Relaxed surfaces of FeAs2O6 (P-31m)

Miller indices refer to the conventional cell with roughly a = 4.9 Å, c = 4.7 Å. A slab's termination, or an adsorbate's site, needn't be the most stable one. Unless it was free, the lattice is the bulk crystal's, which may come from another functional.

A (0001) slab with H added as an adsorbate (As16Fe8HO48, net moment 0.7 μB), relaxed in r2SCAN with the first 22 atoms held:
73
Lattice="4.8076 8.2746 0 -4.8076 8.2746 0 0 0 23.2747" pbc="T T F"
Fe 2.392 4.137 6.484
Fe 2.391 12.411 6.484
O 1.455 2.566 7.028
O -0.58 4.136 7.003
O 1.454 5.708 7.027
O 1.455 10.839 7.028
O -0.579 12.411 7.002
O 1.455 13.984 7.027
O -0.942 6.689 7.068
O 3.865 6.688 7.068
O -3.022 8.275 7.091
O 1.785 8.274 7.092
O -0.942 9.859 7.068
O 3.866 9.859 7.068
As -0.046 2.712 8.107
As -0.046 5.562 8.107
As -2.405 6.936 8.071
As 2.403 6.935 8.072
As -2.404 9.613 8.071
As 2.404 9.612 8.072
As -0.045 10.986 8.107
As -0.045 13.836 8.107
O 0.86 1.505 9.109
O 0.644 4.14 9.056
O -1.577 5.605 9.11
O 3.219 5.603 9.107
O 0.862 6.771 9.111
O -1.74 8.272 9.148
O 0.865 9.776 9.108
O -1.582 10.94 9.109
O 3.229 10.943 9.107
O 0.64 12.412 9.058
O 0.862 15.047 9.107
O 3.068 8.274 9.151
Fe 2.382 4.126 10.386
Fe -4.793 8.279 10.355
Fe 0 8.29 10.359
Fe 2.337 12.397 10.375
O -0.705 4.108 11.581
O -0.683 12.39 11.633
O -0.831 15.056 11.632
O 1.525 2.638 11.665
O 1.485 5.675 11.684
O -0.844 6.833 11.686
O -3.087 8.274 11.72
O 1.707 8.267 11.741
O -0.854 9.726 11.679
O 3.958 9.731 11.673
O 1.515 10.897 11.671
O 1.521 13.905 11.666
As -0.096 5.44 12.603
As 2.485 6.874 12.61
As -0.019 2.773 12.694
As -2.413 6.863 12.685
As -2.388 9.693 12.68
As 2.424 9.698 12.692
As -0.017 11.043 12.714
As -0.01 13.719 12.703
O 0.575 4.171 13.642
O -1.48 2.568 13.706
O -1.495 5.704 13.681
O 3.3 5.701 13.674
O 2.998 8.261 13.744
O 0.924 9.82 13.744
O -1.484 10.82 13.714
O 0.595 12.39 13.692
O 0.894 14.962 13.738
O 0.933 1.611 13.753
O -1.891 8.269 13.781
O 0.943 6.689 13.926
Fe -4.787 8.289 14.365
Fe -0.079 8.33 14.464
H 1.28 6.038 14.569

A (0001) slab with H added as an adsorbate (As16Fe8HO48, net moment 0.7 μB), relaxed in r2SCAN with the first 22 atoms held:
73
Lattice="4.8076 8.2746 0 -4.8076 8.2746 0 0 0 23.2747" pbc="T T F"
Fe 2.392 4.137 6.484
Fe 2.391 12.411 6.484
O 1.455 2.566 7.028
O -0.58 4.136 7.003
O 1.454 5.708 7.027
O 1.455 10.839 7.028
O -0.579 12.411 7.002
O 1.455 13.984 7.027
O -0.942 6.689 7.068
O 3.865 6.688 7.068
O -3.022 8.275 7.091
O 1.785 8.274 7.092
O -0.942 9.859 7.068
O 3.866 9.859 7.068
As -0.046 2.712 8.107
As -0.046 5.562 8.107
As -2.405 6.936 8.071
As 2.403 6.935 8.072
As -2.404 9.613 8.071
As 2.404 9.612 8.072
As -0.045 10.986 8.107
As -0.045 13.836 8.107
O 0.864 1.499 9.108
O 0.642 4.136 9.054
O -1.583 5.604 9.108
O 3.227 5.607 9.108
O 0.86 6.77 9.109
O 0.86 9.777 9.108
O -1.582 10.944 9.108
O 3.227 10.941 9.108
O 0.641 12.412 9.056
O 0.864 15.048 9.109
O -1.742 8.274 9.152
O 3.064 8.274 9.151
Fe 2.369 4.156 10.375
Fe 0.002 8.272 10.364
Fe 4.796 8.275 10.357
Fe 2.37 12.396 10.376
O 1.49 2.635 11.622
O -0.695 4.118 11.623
O -0.711 12.426 11.635
O 1.484 13.907 11.635
O 1.516 5.628 11.663
O -0.844 6.802 11.698
O 3.94 6.834 11.676
O 1.693 8.281 11.714
O -0.844 9.736 11.698
O 3.936 9.719 11.669
O 1.505 10.928 11.665
O -2.998 8.275 11.774
As -2.388 6.768 12.637
As -2.401 9.765 12.617
As -0.046 2.771 12.694
As -0.017 5.442 12.713
As 2.387 6.861 12.667
As 2.39 9.702 12.668
As -0.028 11.099 12.716
As -0.052 13.775 12.701
O 0.603 4.092 13.673
O -1.508 5.647 13.687
O 3.313 5.755 13.714
O -3.871 6.733 13.737
O 0.902 6.66 13.739
O -3.875 9.795 13.715
O 3.317 10.814 13.704
O -1.521 10.86 13.692
O 0.575 12.448 13.687
O 2.852 8.286 13.792
O 0.916 9.917 13.754
O -1.731 8.245 13.962
Fe 4.714 8.251 14.303
Fe 0.194 8.287 14.455
H -2.346 8.238 14.713

A (0001) slab with H added as an adsorbate (As16Fe8HO48, net moment 0.7 μB), relaxed in r2SCAN with the first 22 atoms held:
73
Lattice="4.8076 8.2746 0 -4.8076 8.2746 0 0 0 23.2747" pbc="T T F"
Fe 2.392 4.137 6.484
Fe 2.391 12.411 6.484
O 1.455 2.566 7.028
O -0.58 4.136 7.003
O 1.454 5.708 7.027
O 1.455 10.839 7.028
O -0.579 12.411 7.002
O 1.455 13.984 7.027
O -0.942 6.689 7.068
O 3.865 6.688 7.068
O -3.022 8.275 7.091
O 1.785 8.274 7.092
O -0.942 9.859 7.068
O 3.866 9.859 7.068
As -0.046 2.712 8.107
As -0.046 5.562 8.107
As -2.405 6.936 8.071
As 2.403 6.935 8.072
As -2.404 9.613 8.071
As 2.404 9.612 8.072
As -0.045 10.986 8.107
As -0.045 13.836 8.107
O 0.865 1.505 9.11
O 0.637 4.141 9.062
O -1.584 5.608 9.109
O 3.225 5.6 9.107
O 0.864 6.772 9.108
O -1.739 8.273 9.147
O 3.067 8.27 9.149
O 0.863 9.776 9.112
O 3.225 10.94 9.111
O -1.578 10.952 9.107
O 0.644 12.413 9.058
O 0.86 15.042 9.114
Fe -0.001 0.03 10.354
Fe 2.339 4.136 10.379
Fe -0.003 8.251 10.352
Fe 2.379 12.411 10.373
O 3.914 6.813 11.621
O -0.895 9.739 11.627
O -0.628 12.41 11.639
O 1.481 2.658 11.669
O -0.743 4.139 11.661
O 1.479 5.616 11.667
O -0.874 6.814 11.688
O -3.104 8.288 11.711
O 1.704 8.265 11.708
O 3.938 9.742 11.686
O 1.517 10.923 11.691
O 1.519 13.898 11.694
As -0.043 10.99 12.617
As -0.044 13.836 12.611
As -0.061 2.799 12.724
As -0.059 5.482 12.724
As 2.376 6.836 12.665
As -2.402 6.892 12.691
As -2.432 9.717 12.673
As 2.407 9.656 12.69
O 0.543 4.139 13.705
O -1.514 5.763 13.742
O 0.871 9.813 13.716
O 3.291 10.792 13.737
O -1.479 10.881 13.663
O 0.635 12.413 13.736
O -1.477 13.949 13.659
O 0.871 15.011 13.716
O 0.915 1.608 13.759
O 0.921 6.668 13.756
O 2.928 8.231 13.764
O -1.88 8.321 13.765
Fe -0.042 8.228 14.383
Fe 4.765 8.323 14.376
H 0.144 12.411 14.574

A (0001) slab with H added as an adsorbate (As16Fe8HO48, net moment 0.7 μB), relaxed in r2SCAN with the first 22 atoms held:
73
Lattice="4.8076 8.2746 0 -4.8076 8.2746 0 0 0 23.2747" pbc="T T F"
Fe 2.392 4.137 6.484
Fe 2.391 12.411 6.484
O 1.455 2.566 7.028
O -0.58 4.136 7.003
O 1.454 5.708 7.027
O 1.455 10.839 7.028
O -0.579 12.411 7.002
O 1.455 13.984 7.027
O -0.942 6.689 7.068
O 3.865 6.688 7.068
O -3.022 8.275 7.091
O 1.785 8.274 7.092
O -0.942 9.859 7.068
O 3.866 9.859 7.068
As -0.046 2.712 8.107
As -0.046 5.562 8.107
As -2.405 6.936 8.071
As 2.403 6.935 8.072
As -2.404 9.613 8.071
As 2.404 9.612 8.072
As -0.045 10.986 8.107
As -0.045 13.836 8.107
O 0.855 1.498 9.11
O 0.64 4.138 9.058
O -1.579 5.605 9.108
O 3.224 5.608 9.108
O 0.863 6.769 9.11
O 3.07 8.275 9.15
O 0.864 9.776 9.11
O -1.583 10.942 9.109
O 3.228 10.945 9.11
O 0.639 12.412 9.061
O 0.863 15.044 9.109
O -1.745 8.272 9.151
Fe 2.376 4.147 10.372
Fe -0.019 8.271 10.354
Fe 2.352 12.418 10.369
Fe 0.002 16.538 10.362
O 1.514 2.622 11.634
O -0.705 4.152 11.628
O 1.518 5.64 11.663
O -0.873 6.815 11.682
O 3.955 6.821 11.677
O -3.108 8.255 11.717
O 1.708 8.261 11.67
O -0.89 9.734 11.675
O 3.902 9.81 11.727
O 1.47 10.936 11.67
O -0.729 12.419 11.653
O 1.499 13.89 11.674
As 0.023 2.831 12.645
As 2.328 9.672 12.621
As -0.013 5.51 12.691
As -2.411 6.838 12.68
As 2.414 6.865 12.667
As -2.426 9.662 12.679
As -0.092 11.06 12.708
As -0.035 13.755 12.716
O 0.839 1.574 13.709
O 0.595 4.15 13.668
O -1.495 5.683 13.7
O 3.319 5.758 13.726
O 0.914 6.725 13.731
O 2.937 8.339 13.743
O 0.86 9.833 13.731
O -1.553 10.825 13.707
O 0.572 12.386 13.692
O -1.91 8.261 13.782
O 3.25 10.933 13.764
O 0.928 14.934 13.76
H -2.031 3.505 13.912
Fe 4.77 8.23 14.359
Fe -0.057 8.271 14.386
